Relaxed structures from a DFT study of an O vacancy near the interface of SiO2 on Si0.75Ge0.25(001) strained to Si

They can include metastable forms and reference structures, such as a clean host or a free molecule. Learned potentials proposed many of the starting structures, and made any amorphous part.

A reaction's end (Ge20H8O69Si113), relaxed in r2SCAN:
210
Lattice="10.8886 0 0 0 10.8886 0 0.5327 0.1803 30.2467" pbc="T T T"
O 2.816 8.199 0.148
O 8.327 2.716 0.242
Si 4.409 4.115 0.65
Si 1.661 7.102 0.592
Si 3.936 9.322 0.625
Si 1.286 1.275 0.709
Si 7.453 7.379 0.744
Si 9.141 9.108 0.733
Si 7.25 1.577 0.767
Si 9.449 3.778 0.83
Si 2.811 5.415 1.843
Si 5.58 8.2 1.93
Si 2.828 0.039 1.969
Si 8.322 5.526 1.952
Si 0.092 8.204 1.954
Si 5.683 2.77 2.062
Si 8.287 10.849 2.086
Si 0.042 2.599 2.172
Si 4.211 1.402 3.323
Si 1.494 4.068 3.306
Si 4.201 6.775 3.251
Si 1.464 9.553 3.333
Si 7 4.157 3.391
Si 9.695 6.807 3.363
Si 6.845 9.55 3.396
Si 9.606 1.274 3.513
Si 2.861 8.168 4.641
Si 2.864 2.756 4.698
Ge 0.13 5.407 4.745
Ge 5.526 5.444 4.736
Si 8.287 8.184 4.697
Si 8.302 2.753 4.769
Ge 0.114 10.814 4.832
Ge 5.5 10.905 4.78
Ge 1.507 1.392 6.137
Si 4.174 4.073 6.142
Ge 1.524 6.83 6.113
Ge 6.934 6.838 6.134
Si 4.141 9.495 6.127
Ge 6.918 1.409 6.162
Si 9.65 4.056 6.164
Si 9.595 9.473 6.179
Si 5.525 2.748 7.533
Si 10.997 2.718 7.54
Si 2.85 5.44 7.524
Si 8.288 5.421 7.506
Si 10.988 8.145 7.514
Si 5.527 8.187 7.513
Si 2.826 10.865 7.516
Si 8.273 10.881 7.531
Si 4.169 1.363 8.858
Si 9.615 1.367 8.899
Si 1.491 4.062 8.874
Si 6.918 4.081 8.877
Si 4.183 6.824 8.892
Si 9.636 6.782 8.864
Si 1.455 9.509 8.87
Si 6.896 9.528 8.879
Si 2.862 2.729 10.24
Si 8.276 8.153 10.197
Si 8.255 2.734 10.263
Ge 5.553 5.441 10.277
Ge 10.98 5.392 10.257
Si 2.824 8.189 10.255
Ge 10.965 10.85 10.275
Ge 5.495 10.884 10.266
Ge 1.51 1.363 11.644
Si 9.57 9.457 11.628
Ge 6.867 1.391 11.688
Si 4.194 4.058 11.66
Si 9.589 4.067 11.665
Ge 1.492 6.784 11.656
Ge 6.951 6.845 11.686
Si 4.136 9.532 11.683
Si 10.969 2.703 12.966
Si 2.902 5.426 13.04
Si 10.905 8.087 12.992
Si 5.536 8.22 13.027
Si 8.185 10.783 12.979
Si 5.502 2.765 13.123
Si 8.293 5.444 13.089
Si 2.814 10.879 13.104
Si 9.591 1.252 14.196
Si 1.442 4.08 14.286
Si 1.39 9.403 14.303
Si 4.288 6.824 14.402
Si 4.138 1.399 14.503
Si 6.929 4.121 14.468
Si 9.591 6.829 14.505
Si 6.839 9.533 14.479
Si 8.361 2.645 15.594
Si 10.837 10.708 15.568
Si 2.873 2.957 15.743
Si 2.826 8.15 15.666
Ge 11.064 5.434 15.771
Ge 5.755 5.632 15.947
Si 8.207 8.205 15.882
Ge 5.542 10.982 15.936
O 1.03 0.805 16.303
Si 10.048 3.607 16.87
Si 4.032 4.479 16.964
Si 7.28 1.294 17.14
Si 1.805 6.593 17.073
Si 3.985 9.574 17.095
Si 9.338 9.808 17.129
O 2.226 2.648 17.288
Si 0.75 1.982 17.38
O 2.958 5.566 17.63
Ge 6.981 7.038 17.615
O 8.322 0.12 17.675
H 3.039 10.434 17.863
H 4.396 3.479 17.98
H 9.6 4 18.209
O 6.824 2.345 18.326
O 1.14 7.349 18.352
O 9.976 9.067 18.458
Si 5.36 8.518 18.634
O 11.213 1.235 18.753
Si 10.718 7.803 19.17
O 5.687 4.788 19.297
O 9.739 6.515 19.283
Si 6.717 3.518 19.447
Si 8.215 6.013 19.542
O 5.926 9.843 19.463
O 8.095 4.371 19.556
H 4.776 4.662 19.579
O 4.676 7.573 19.794
Si 11.056 1.306 20.355
O 11.209 8.265 20.638
O 9.48 1.295 20.791
O 0.93 2.65 20.791
O 6.233 2.764 20.776
Si 5.738 10.373 20.989
O 0.845 10.869 21.012
O 3.559 3.084 21.099
O 7.876 6.445 21.086
O 4.697 0.714 21.181
Si 4.615 7.67 21.409
Si 4.897 2.278 21.541
O 7.173 10.895 21.481
O 1.782 4.99 21.575
Si 11.072 9.525 21.637
Si 2.05 3.379 21.685
Si 8.698 0.321 21.843
O 3.09 7.355 21.84
O 5.13 9.143 21.856
O 9.492 9.801 21.88
O 5.54 6.579 22.147
Si 7.057 6.136 22.456
Si 2.386 6.106 22.582
O 7.062 4.567 22.9
O 5.232 2.572 23.099
O 0.877 9.188 23.051
O 1.857 2.767 23.165
O 8.734 1.018 23.292
O 3.513 5.289 23.403
O 1.296 6.662 23.629
O 7.623 7.018 23.689
H 2.262 3.177 23.936
Si 6.262 3.549 23.893
Si 0.666 8.049 24.179
O 9.997 7.781 24.422
O 7.25 2.603 24.75
Si 8.107 1.228 24.755
O 5.414 4.449 24.938
Si 3.963 5.15 24.935
Si 8.587 7.262 24.965
O 7.196 10.822 25.152
O 2.813 4.188 25.56
O 4.033 6.604 25.616
O 1.343 8.52 25.553
O 9.346 1.422 25.775
O 8.758 5.852 25.76
O 8.005 8.412 25.956
O 5.47 8.838 25.965
H 2.758 10.576 25.99
Si 6.904 9.584 26.171
O 0.768 2.704 26.362
Si 2.121 9.429 26.645
Si 4.555 7.699 26.689
Si 2.039 3.578 26.841
Si 10.175 2.253 26.878
O 9.372 3.629 27.208
Si 8.971 5.205 27.23
O 3.267 8.465 27.306
O 3.091 2.626 27.611
O 5.246 4.187 27.667
O 6.932 10.223 27.663
O 1.61 4.812 27.781
O 5.404 6.869 27.803
O 1.075 9.978 27.753
O 5.362 1.475 27.97
O 7.586 5.356 28.042
O 10.163 6.05 27.959
O 10.378 1.232 28.126
Si 4.55 2.84 28.267
Si 6.011 5.463 28.345
Si 6.144 0.264 28.726
Si 0.579 5.545 28.785
Si 11.029 10.785 28.797
O 9.91 9.773 29.403
O 1.389 6.746 29.5
O 5.094 10.218 29.533
H 7.702 7.329 29.555
O 7.208 0.968 29.706
O 10.938 4.457 29.848
O 4.418 3.125 29.856
H 2.336 2.413 29.977
O 5.776 5.368 29.952
O 0.987 0.328 30.1

A reaction's end (Ge20H8O69Si113), relaxed in HSE06:
210
Lattice="10.8886 0 0 0 10.8886 0 0.5327 0.1803 30.2467" pbc="T T T"
O 2.833 8.192 0.176
O 8.337 2.712 0.276
Si 4.421 4.129 0.644
Si 1.675 7.098 0.613
Si 3.951 9.316 0.648
Si 1.298 1.275 0.718
Si 7.26 1.566 0.774
Si 7.479 7.381 0.789
Si 9.168 9.111 0.766
Si 9.453 3.78 0.855
Si 2.836 5.421 1.864
Si 2.832 0.029 1.986
Si 8.339 5.524 1.992
Si 0.115 8.201 1.982
Si 5.601 8.204 1.957
Si 5.693 2.772 2.059
Si 8.306 10.853 2.106
Si 0.067 2.606 2.184
Si 4.226 1.403 3.329
Si 1.524 4.068 3.325
Si 4.225 6.778 3.273
Si 7.013 4.147 3.408
Si 9.72 6.807 3.39
Si 1.487 9.546 3.361
Si 6.872 9.551 3.417
Si 9.631 1.28 3.526
Si 2.897 2.761 4.719
Si 2.893 8.171 4.666
Si 8.318 8.19 4.717
Si 8.331 2.757 4.785
Ge 0.164 5.409 4.766
Ge 5.552 5.446 4.755
Ge 0.14 10.821 4.85
Ge 5.526 10.913 4.791
Ge 1.56 6.829 6.139
Si 4.176 9.501 6.146
Ge 1.54 1.396 6.158
Ge 6.952 1.408 6.179
Si 4.213 4.075 6.168
Si 9.684 4.058 6.183
Ge 6.966 6.841 6.153
Si 9.628 9.476 6.201
Si 8.328 5.429 7.522
Si 0.137 8.152 7.534
Si 5.565 8.197 7.533
Si 2.868 10.872 7.534
Si 0.147 2.729 7.563
Si 5.575 2.754 7.556
Si 2.894 5.444 7.551
Si 8.313 10.887 7.553
Si 4.21 1.377 8.872
Si 9.659 1.373 8.92
Si 1.537 4.068 8.901
Si 6.98 4.081 8.9
Si 4.227 6.833 8.915
Si 9.675 6.788 8.881
Si 1.503 9.51 8.886
Si 6.938 9.536 8.9
Si 8.321 8.161 10.215
Si 2.911 2.735 10.268
Si 8.331 2.753 10.301
Ge 5.6 5.436 10.285
Ge 11.029 5.408 10.278
Si 2.87 8.2 10.28
Ge 5.544 10.907 10.28
Ge 11.022 10.859 10.287
Si 9.625 9.471 11.634
Ge 1.567 1.36 11.674
Ge 6.909 1.428 11.703
Si 4.239 4.072 11.688
Si 9.695 4.065 11.719
Ge 1.534 6.797 11.689
Ge 7.005 6.825 11.69
Si 4.181 9.559 11.694
Si 11.098 2.719 13.05
Si 10.959 8.121 13.02
Si 5.568 8.208 12.991
Si 8.254 10.826 12.957
Si 2.937 5.429 13.072
Si 8.37 5.442 13.099
Si 2.876 10.897 13.149
Si 5.551 2.798 13.162
Si 9.653 1.282 14.211
Si 1.622 4.041 14.434
Si 4.289 6.862 14.39
Si 1.442 9.428 14.354
Si 6.906 9.517 14.372
Si 7.005 4.147 14.491
Si 9.675 6.814 14.51
Si 4.199 1.428 14.557
Si 8.413 2.644 15.632
Si 10.902 10.768 15.596
Si 2.838 8.136 15.727
Ge 11.13 5.4 15.804
Si 8.268 8.242 15.783
Ge 5.612 10.9 15.827
Ge 5.784 5.721 15.873
Si 3.089 2.967 16.017
O 1.04 0.915 16.341
Si 10.051 3.641 16.959
Si 7.28 1.197 17.06
Si 1.874 6.513 17.138
Si 3.969 9.671 17.053
Si 9.388 9.792 17.076
Si 4.365 4.492 17.232
Si 0.782 2.048 17.466
O 2.298 2.646 17.475
Ge 6.892 7.265 17.477
O 8.348 10.958 17.637
O 3.109 5.553 17.684
H 3.023 10.634 17.673
O 6.619 2.162 18.195
H 9.53 4.021 18.285
O 10.005 8.947 18.343
O 1.091 7.13 18.434
Si 5.32 8.682 18.616
O 11.173 1.307 18.811
Si 6.026 3.554 18.825
O 7.304 4.575 19.041
O 9.523 6.414 19.123
Si 10.599 7.641 19.111
Si 7.921 6.069 19.323
H 3.516 5.748 19.514
O 5.958 9.93 19.482
O 4.663 7.706 19.752
O 4.058 5.314 20.18
O 5.526 3.102 20.29
Si 10.833 1.271 20.383
H 3.582 4.509 20.406
O 10.99 8.135 20.6
O 9.24 1.192 20.712
O 7.719 6.352 20.921
O 4.537 0.778 20.989
O 0.525 2.63 21.011
Si 5.587 10.444 20.979
O 0.605 10.79 20.954
O 3.102 2.943 21.263
Si 4.6 2.345 21.352
Si 4.521 7.711 21.375
Si 10.841 9.43 21.554
O 6.953 10.98 21.634
O 1.526 4.99 21.699
Si 8.531 0.246 21.832
O 2.999 7.347 21.788
O 4.897 9.239 21.803
O 9.25 9.687 21.76
Si 1.655 3.366 21.882
O 5.536 6.778 22.206
Si 7.009 6.158 22.368
Si 2.307 6.117 22.577
O 5.217 2.582 22.823
O 6.954 4.591 22.795
O 0.675 9.162 22.959
O 8.78 0.877 23.29
O 3.45 5.276 23.35
O 1.445 2.861 23.389
O 7.754 6.954 23.57
Si 6.186 3.507 23.726
O 1.32 6.731 23.692
H 1.901 3.293 24.118
Si 0.637 8.11 24.175
O 7.19 2.543 24.539
O 10.016 7.78 24.561
Si 8.082 1.206 24.701
O 5.311 4.301 24.833
Si 3.921 5.109 24.873
Si 8.571 7.229 24.937
O 7.167 10.825 25.164
O 1.379 8.739 25.442
O 2.738 4.219 25.55
O 4.095 6.549 25.563
O 9.287 1.496 25.737
O 8.715 5.834 25.761
O 7.904 8.371 25.882
O 5.405 8.853 25.972
Si 6.855 9.574 26.155
H 2.879 10.638 26.162
O 0.751 2.707 26.409
Si 4.531 7.661 26.655
Si 2.148 9.468 26.658
Si 10.14 2.256 26.869
Si 2.029 3.586 26.858
O 9.354 3.634 27.228
Si 8.968 5.212 27.233
O 3.206 8.371 27.257
O 3.121 2.65 27.585
O 5.301 4.173 27.657
O 6.908 10.2 27.656
O 1.621 4.801 27.826
O 5.387 6.854 27.779
O 1.076 9.962 27.768
O 10.183 6.045 27.939
O 5.367 1.469 27.997
O 10.326 1.184 28.077
O 7.602 5.393 28.068
Si 4.573 2.848 28.26
Si 6.021 5.47 28.339
Si 6.154 0.252 28.735
Si 0.578 5.548 28.802
Si 11.02 10.783 28.79
O 9.931 9.764 29.436
O 1.388 6.738 29.534
H 7.737 7.319 29.603
O 5.112 10.216 29.563
O 7.226 0.951 29.713
O 4.421 3.155 29.843
O 10.913 4.477 29.866
O 5.772 5.385 29.944
H 2.4 2.41 30.016
O 0.974 0.384 30.072

A reaction's end (Ge20H8O69Si113), relaxed in HSE06:
210
Lattice="10.8886 0 0 0 10.8886 0 0.5327 0.1803 30.2467" pbc="T T T"
O 2.825 8.185 0.189
O 8.328 2.707 0.28
Si 1.673 7.088 0.626
Si 1.284 1.261 0.726
Si 4.405 4.12 0.652
Si 3.938 9.312 0.66
Si 7.248 1.568 0.788
Si 7.461 7.372 0.779
Si 9.15 9.102 0.751
Si 9.45 3.769 0.86
Si 2.824 5.41 1.874
Si 2.813 0.017 1.995
Si 8.32 5.513 1.98
Si 0.093 8.188 1.973
Si 5.586 8.19 1.957
Si 5.67 2.758 2.065
Si 8.289 10.838 2.102
Si 0.05 2.589 2.191
Si 4.205 1.387 3.332
Si 1.503 4.054 3.324
Si 4.209 6.766 3.276
Si 6.993 4.137 3.402
Si 9.697 6.793 3.381
Si 1.462 9.53 3.357
Si 6.854 9.536 3.414
Si 9.61 1.26 3.526
Si 2.867 2.739 4.713
Si 2.864 8.152 4.66
Si 8.291 8.167 4.711
Si 8.3 2.736 4.776
Ge 0.133 5.389 4.758
Ge 5.527 5.425 4.754
Ge 0.112 10.796 4.847
Ge 5.498 10.891 4.789
Ge 1.51 1.372 6.15
Ge 1.526 6.811 6.128
Ge 6.939 6.818 6.147
Si 4.144 9.478 6.14
Ge 6.92 1.389 6.173
Si 9.65 4.036 6.173
Si 4.176 4.052 6.157
Si 9.597 9.451 6.192
Si 5.526 2.726 7.545
Si 10.995 2.698 7.547
Si 2.852 5.417 7.535
Si 8.291 5.398 7.517
Si 10.988 8.124 7.526
Si 5.528 8.167 7.522
Si 2.83 10.844 7.527
Si 8.275 10.856 7.538
Si 4.17 1.343 8.868
Si 9.617 1.341 8.901
Si 1.491 4.039 8.879
Si 6.923 4.054 8.885
Si 4.185 6.801 8.896
Si 9.636 6.759 8.872
Si 1.46 9.484 8.877
Si 6.902 9.503 8.885
Si 2.86 2.709 10.245
Si 8.275 8.126 10.204
Si 8.256 2.699 10.266
Ge 5.551 5.412 10.278
Ge 10.979 5.366 10.262
Si 2.829 8.164 10.257
Ge 10.97 10.827 10.278
Ge 5.505 10.861 10.268
Si 9.572 9.436 11.626
Ge 1.512 1.342 11.65
Ge 6.868 1.365 11.704
Si 4.195 4.03 11.667
Si 9.591 4.027 11.662
Ge 1.497 6.756 11.656
Ge 6.948 6.808 11.688
Si 4.149 9.505 11.678
Si 10.964 2.674 12.978
Si 2.902 5.397 13.043
Si 10.912 8.068 12.979
Si 5.532 8.184 13.027
Si 8.191 10.752 12.988
Si 5.496 2.739 13.137
Si 8.281 5.383 13.075
Si 2.843 10.864 13.089
Si 9.579 1.235 14.216
Si 1.452 4.044 14.292
Si 1.418 9.399 14.263
Si 4.274 6.797 14.406
Si 9.59 6.771 14.445
Si 4.149 1.367 14.526
Si 6.919 4.084 14.489
Si 6.842 9.488 14.472
Si 10.862 10.673 15.527
Si 8.325 2.598 15.639
Si 2.818 8.147 15.646
Ge 11.049 5.411 15.737
Si 2.879 2.932 15.766
Si 8.211 8.106 15.821
Ge 5.558 10.93 15.949
Ge 5.745 5.613 15.959
O 0.99 0.758 16.354
Si 10.025 3.602 16.853
Si 4.012 4.486 17.003
Si 1.766 6.601 17.029
Si 9.402 9.659 17.026
Si 3.998 9.524 17.101
Si 7.346 1.14 17.189
O 2.198 2.605 17.296
Si 0.706 1.968 17.384
O 2.925 5.587 17.548
Ge 7.015 7.002 17.606
O 8.391 10.832 17.562
H 6.476 4.246 17.938
H 3.067 10.392 17.874
H 9.587 4.019 18.191
O 4.406 3.547 18.294
O 1.154 7.289 18.362
O 10.02 8.974 18.378
O 7.113 1.945 18.596
H 3.627 3.062 18.591
Si 5.422 8.496 18.62
O 11.162 1.298 18.784
Si 6.818 3.461 19.116
Si 10.747 7.769 19.175
O 9.762 6.497 19.354
O 6.002 9.844 19.39
O 8.089 4.374 19.647
Si 8.238 5.993 19.578
O 4.807 7.552 19.815
Si 10.958 1.372 20.378
O 5.899 3.332 20.434
O 11.248 8.319 20.604
O 4.791 0.941 20.806
O 9.387 1.312 20.795
O 0.741 2.751 20.84
Si 5.705 10.5 20.847
O 0.777 10.946 21.022
O 3.336 3.076 21.092
O 7.813 6.51 21.066
Si 4.824 2.491 21.285
Si 4.612 7.797 21.406
O 7.104 10.937 21.498
O 1.684 5.072 21.612
Si 11.031 9.57 21.596
Si 1.887 3.453 21.724
O 4.93 9.361 21.712
Si 8.645 0.297 21.827
O 3.096 7.391 21.779
O 9.432 9.776 21.768
O 5.587 6.871 22.291
Si 7.065 6.26 22.483
Si 2.379 6.179 22.564
O 5.297 2.634 22.828
O 7.005 4.693 22.906
O 0.807 9.266 23.024
O 1.681 2.87 23.209
O 8.753 0.904 23.308
O 3.505 5.345 23.367
O 1.344 6.78 23.638
O 7.772 7.074 23.684
Si 6.226 3.562 23.773
H 2.071 3.294 23.978
Si 0.711 8.158 24.19
O 7.217 2.588 24.592
O 10.083 7.852 24.577
Si 8.08 1.228 24.727
O 5.314 4.319 24.876
Si 3.933 5.139 24.898
Si 8.649 7.311 25.015
O 7.16 10.852 25.19
O 2.731 4.242 25.529
O 1.473 8.706 25.482
O 4.09 6.565 25.617
O 9.295 1.489 25.757
O 8.784 5.894 25.802
O 8.009 8.45 25.977
O 5.472 8.826 25.976
Si 6.89 9.599 26.191
H 2.897 10.67 26.192
O 0.759 2.699 26.373
Si 4.571 7.674 26.692
Si 2.195 9.485 26.694
Si 2.023 3.592 26.829
Si 10.157 2.259 26.871
O 9.386 3.647 27.228
Si 8.991 5.223 27.259
O 3.278 8.425 27.313
O 3.115 2.662 27.563
O 5.295 4.181 27.67
O 6.9 10.223 27.687
O 1.599 4.795 27.806
O 5.419 6.859 27.814
O 1.093 9.962 27.783
O 5.345 1.476 28.01
O 10.178 6.055 28.003
O 10.355 1.196 28.085
O 7.608 5.37 28.07
Si 4.554 2.859 28.262
Si 6.032 5.462 28.359
Si 6.131 0.267 28.756
Si 0.588 5.532 28.821
Si 11.022 10.778 28.796
O 9.919 9.761 29.422
O 1.414 6.716 29.538
H 7.71 7.316 29.593
O 5.093 10.226 29.58
O 7.205 0.967 29.726
O 4.383 3.167 29.842
O 10.938 4.452 29.885
H 2.379 2.387 30.009
O 5.785 5.366 29.963
O 0.958 0.358 30.098
